Relaxed structures: Pmn21 Ag3PS4(010) on R-3m Sb2Te3(0001)

2 cells of Ag3PS4(010) on 6 of Sb2Te3(0001), with [100] along [10-10]; the film is strained by −1.0% and −1.9% in the plane and +1.8% along its normal. The learned potential PET-MAD placed the film on the substrate, for up to three pairs of terminations. DFT then relaxed up to 6 Å on each side of the interface, with the rest of the substrate held and the rest of the film rigid, and the same atoms of each slab alone.

The interface (48 Ag, 16 P, 64 S, 36 Sb and 54 Te atoms), relaxed in r2SCAN+rVV10:
218
Lattice="0 7.4168 0 -12.8462 0 0 0 0 71.68" pbc="T T F"
Te -12.841 0 7.417
Te -8.559 0 7.417
Te -4.277 0 7.417
Te -10.7 3.709 7.417
Te -6.418 3.709 7.417
Te -2.136 3.709 7.417
Sb -10.701 1.239 9.108
Sb -6.419 1.239 9.108
Sb -2.137 1.239 9.108
Sb -12.842 4.948 9.108
Sb -8.56 4.948 9.108
Sb -4.278 4.948 9.108
Te -12.844 2.474 11.08
Te -8.562 2.474 11.08
Te -4.28 2.474 11.08
Te -10.703 6.183 11.08
Te -6.421 6.183 11.08
Te -2.139 6.183 11.08
Sb -8.564 0 13.048
Sb -4.282 0 13.048
Sb 0 0 13.048
Sb -10.705 3.708 13.048
Sb -6.423 3.708 13.048
Sb -2.141 3.708 13.048
Te -10.705 1.236 14.749
Te -6.423 1.236 14.749
Te -2.141 1.236 14.749
Te -8.564 4.944 14.749
Te -4.282 4.944 14.749
Te 0 4.944 14.749
Te -8.564 2.472 17.778
Te -4.282 2.472 17.778
Te 0 2.472 17.778
Te -10.705 6.181 17.778
Te -6.423 6.181 17.778
Te -2.141 6.181 17.778
Sb -8.564 0 19.479
Sb -4.282 0 19.479
Sb 0 0 19.479
Sb -10.705 3.708 19.479
Sb -6.423 3.708 19.479
Sb -2.141 3.708 19.479
Te -10.705 1.236 21.453
Te -6.423 1.236 21.453
Te -2.141 1.236 21.453
Te -8.564 4.944 21.453
Te -4.282 4.944 21.453
Te 0 4.944 21.453
Sb -8.564 2.472 23.427
Sb -4.282 2.472 23.427
Sb 0 2.472 23.427
Sb -10.705 6.181 23.427
Sb -6.423 6.181 23.427
Sb -2.141 6.181 23.427
Te -8.564 0 25.128
Te -4.282 0 25.128
Te 0 0 25.128
Te -10.705 3.708 25.128
Te -6.423 3.708 25.128
Te -2.141 3.708 25.128
Te -10.705 1.236 28.157
Te -6.423 1.236 28.157
Te -2.141 1.236 28.157
Te -8.564 4.944 28.157
Te -4.282 4.944 28.157
Te 0 4.944 28.157
Sb -8.564 2.472 29.858
Sb -4.282 2.472 29.858
Sb 0 2.472 29.858
Sb -10.705 6.181 29.858
Sb -6.423 6.181 29.858
Sb -2.141 6.181 29.858
Te -4.255 0.013 31.849
Te -10.686 3.699 31.805
Te -6.428 3.698 31.838
Te -2.155 3.709 31.798
Te -8.59 0.019 31.855
Te 0.001 7.393 31.889
Sb 0.001 4.993 33.729
Sb -6.406 1.217 33.811
Sb -4.297 4.928 33.803
Sb -8.555 4.952 33.81
Sb -10.711 1.232 33.9
Sb -2.143 1.248 33.903
Te -2.098 6.171 35.405
Te -8.513 2.479 35.488
Te -4.327 2.472 35.542
Te -10.757 6.164 35.454
Te -6.417 6.158 35.532
Te 0.001 2.398 35.727
S -9.15 0.469 38.182
S -9.235 4.545 38.214
S -2.781 0.499 38.257
Ag -0.314 1.072 38.348
S -2.745 4.535 38.278
Ag -6.89 0.829 39.028
Ag -6.96 4.176 39.03
Ag -0.399 4.233 38.965
P -9.777 6.239 39.258
S -5.362 6.202 39.343
P -3.293 6.231 39.313
S -11.841 6.359 39.289
Ag -9.435 2.489 39.69
Ag -2.943 2.5 39.732
S -12.04 2.474 40.255
S -5.586 2.526 40.282
S -8.848 6.225 41.116
S -2.372 6.236 41.164
Ag -12.585 6.207 41.708
Ag -6.19 6.221 41.729
S -8.573 2.515 42.08
P -6.529 2.511 42.115
S -2.143 2.517 42.108
P -0.098 2.504 42.101
Ag -9.884 0.347 42.786
Ag -3.461 0.354 42.789
Ag -9.889 4.686 42.781
Ag -3.459 4.687 42.783
S -12.319 0.859 43.163
S -5.896 0.859 43.163
S -12.319 4.161 43.162
S -5.896 4.161 43.162
S -9.11 0.453 45.258
S -2.687 0.453 45.258
S -9.111 4.567 45.257
S -2.688 4.567 45.257
Ag -6.669 0.938 45.622
Ag -0.246 0.938 45.622
Ag -6.664 4.09 45.624
Ag -0.241 4.09 45.624
P -9.737 6.219 46.321
P -3.314 6.219 46.321
S -11.784 6.223 46.365
S -5.361 6.223 46.365
Ag -9.376 2.51 46.666
Ag -2.953 2.51 46.666
S -12.011 2.513 47.25
S -5.587 2.513 47.25
S -8.802 6.22 48.151
S -2.378 6.22 48.151
Ag -12.594 6.221 48.733
Ag -6.171 6.221 48.733
S -8.568 2.512 49.035
S -2.145 2.512 49.035
P -6.523 2.509 49.081
P -0.099 2.509 49.081
Ag -9.876 0.383 49.774
Ag -3.453 0.383 49.774
Ag -9.877 4.643 49.779
Ag -3.454 4.643 49.779
S -12.319 0.859 50.144
S -5.896 0.859 50.144
S -12.319 4.161 50.143
S -5.896 4.161 50.143
S -9.11 0.453 52.238
S -2.687 0.453 52.238
S -9.111 4.567 52.238
S -2.688 4.567 52.238
Ag -6.669 0.938 52.603
Ag -0.246 0.938 52.603
Ag -6.664 4.09 52.605
Ag -0.241 4.09 52.605
S -11.784 6.223 53.346
P -9.737 6.219 53.301
S -5.361 6.223 53.346
P -3.314 6.219 53.301
Ag -9.376 2.51 53.647
Ag -2.953 2.51 53.647
S -12.011 2.513 54.231
S -5.587 2.513 54.231
S -8.802 6.22 55.132
S -2.378 6.22 55.132
Ag -12.594 6.221 55.714
Ag -6.171 6.221 55.714
S -8.568 2.512 56.016
S -2.145 2.512 56.016
P -6.523 2.509 56.061
P -0.099 2.509 56.061
Ag -9.876 0.383 56.755
Ag -3.453 0.383 56.755
Ag -9.877 4.643 56.76
Ag -3.454 4.643 56.76
S -12.319 0.859 57.124
S -5.896 0.859 57.124
S -12.319 4.161 57.123
S -5.896 4.161 57.123
S -9.11 0.453 59.219
S -2.687 0.453 59.219
S -9.111 4.567 59.219
S -2.688 4.567 59.219
Ag -6.67 1.006 59.627
Ag -0.247 1.006 59.627
Ag -6.669 4.026 59.627
Ag -0.246 4.026 59.627
S -11.794 6.222 60.304
P -9.749 6.218 60.253
S -5.371 6.222 60.304
P -3.325 6.218 60.253
Ag -9.361 2.508 60.721
Ag -2.938 2.508 60.721
S -12.035 2.519 61.326
S -5.612 2.519 61.326
S -8.804 6.218 62.09
S -2.381 6.218 62.09
Ag -12.617 6.23 62.718
Ag -6.194 6.23 62.718
S -8.586 2.512 63.138
S -2.163 2.512 63.138
Ag -10.183 0.474 63.247
Ag -3.76 0.474 63.247
P -6.536 2.515 63.202
P -0.113 2.515 63.202
Ag -10.188 4.551 63.254
Ag -3.765 4.551 63.254
S -12.372 0.857 64.26
S -5.949 0.857 64.26
S -12.383 4.177 64.256
S -5.96 4.177 64.256

The strained slab of Pmn21 Ag3PS4(010) alone (48 Ag, 16 P and 64 S atoms), relaxed in r2SCAN+rVV10:
128
Lattice="0 7.4168 0 -12.8462 0 0 0 0 40.32" pbc="T T F"
S -9.191 0.47 7.105
S -2.768 0.47 7.105
S -9.188 4.555 7.104
S -2.765 4.555 7.104
Ag -6.986 0.834 8.093
Ag -0.563 0.834 8.093
Ag -6.985 4.186 8.096
Ag -0.562 4.186 8.096
S -11.817 6.218 8.232
P -9.759 6.22 8.164
S -5.394 6.218 8.232
P -3.336 6.22 8.165
Ag -9.418 2.513 8.611
Ag -2.994 2.513 8.611
S -12.012 2.508 9.26
S -5.589 2.508 9.26
S -8.839 6.22 10.042
S -2.416 6.22 10.042
Ag -12.598 6.217 10.657
Ag -6.175 6.217 10.657
S -8.583 2.51 11.035
S -2.16 2.51 11.035
P -6.536 2.508 11.093
P -0.113 2.508 11.093
Ag -9.88 0.326 11.738
Ag -3.457 0.326 11.738
Ag -9.881 4.696 11.737
Ag -3.458 4.696 11.737
S -12.328 0.857 12.132
S -5.905 0.857 12.132
S -12.327 4.159 12.132
S -5.904 4.159 12.132
S -9.119 0.451 14.227
S -2.696 0.451 14.227
S -9.12 4.565 14.227
S -2.697 4.565 14.227
Ag -6.678 0.936 14.591
Ag -0.255 0.936 14.591
Ag -6.673 4.088 14.594
Ag -0.249 4.088 14.594
S -11.793 6.221 15.334
P -9.746 6.217 15.29
S -5.37 6.221 15.334
P -3.323 6.217 15.29
Ag -9.385 2.509 15.636
Ag -2.962 2.509 15.636
S -12.019 2.511 16.219
S -5.596 2.511 16.219
S -8.81 6.218 17.12
S -2.387 6.218 17.12
Ag -12.603 6.219 17.703
Ag -6.18 6.219 17.703
S -8.577 2.511 18.004
P -6.532 2.507 18.05
S -2.154 2.511 18.004
P -0.108 2.507 18.05
Ag -9.885 0.381 18.744
Ag -3.462 0.381 18.744
Ag -9.886 4.641 18.748
Ag -3.463 4.641 18.748
S -12.328 0.857 19.113
S -5.905 0.857 19.113
S -12.327 4.159 19.112
S -5.904 4.159 19.112
S -9.119 0.451 21.208
S -2.696 0.451 21.208
S -9.12 4.565 21.207
S -2.697 4.565 21.207
Ag -6.678 0.936 21.572
Ag -0.255 0.936 21.572
Ag -6.673 4.088 21.574
Ag -0.249 4.088 21.574
S -11.793 6.221 22.315
P -9.746 6.217 22.271
S -5.37 6.221 22.315
P -3.323 6.217 22.271
Ag -9.385 2.509 22.616
Ag -2.962 2.509 22.616
S -12.019 2.511 23.2
S -5.596 2.511 23.2
S -8.81 6.218 24.101
S -2.387 6.218 24.101
Ag -12.603 6.219 24.683
Ag -6.18 6.219 24.683
S -8.577 2.511 24.985
P -6.532 2.507 25.031
S -2.154 2.511 24.985
P -0.108 2.507 25.031
Ag -9.885 0.381 25.724
Ag -3.462 0.381 25.724
Ag -9.886 4.641 25.729
Ag -3.463 4.641 25.729
S -12.328 0.857 26.094
S -5.905 0.857 26.094
S -12.327 4.159 26.093
S -5.904 4.159 26.093
S -9.119 0.451 28.188
S -2.696 0.451 28.188
S -9.12 4.565 28.188
S -2.697 4.565 28.188
Ag -6.679 1.004 28.596
Ag -0.256 1.004 28.596
Ag -6.678 4.024 28.596
Ag -0.255 4.024 28.596
P -9.758 6.216 29.223
P -3.334 6.216 29.223
S -11.803 6.22 29.273
S -5.38 6.22 29.273
Ag -9.37 2.506 29.69
Ag -2.946 2.506 29.69
S -12.044 2.517 30.296
S -5.621 2.517 30.296
S -8.813 6.217 31.059
S -2.39 6.217 31.059
Ag -12.626 6.228 31.688
Ag -6.203 6.228 31.688
S -8.595 2.511 32.108
S -2.172 2.511 32.108
Ag -10.192 0.473 32.216
Ag -3.769 0.473 32.216
P -6.545 2.513 32.171
P -0.122 2.513 32.171
Ag -10.197 4.549 32.224
Ag -3.774 4.549 32.224
S -12.381 0.855 33.229
S -5.958 0.855 33.229
S -12.391 4.176 33.225
S -5.968 4.176 33.225
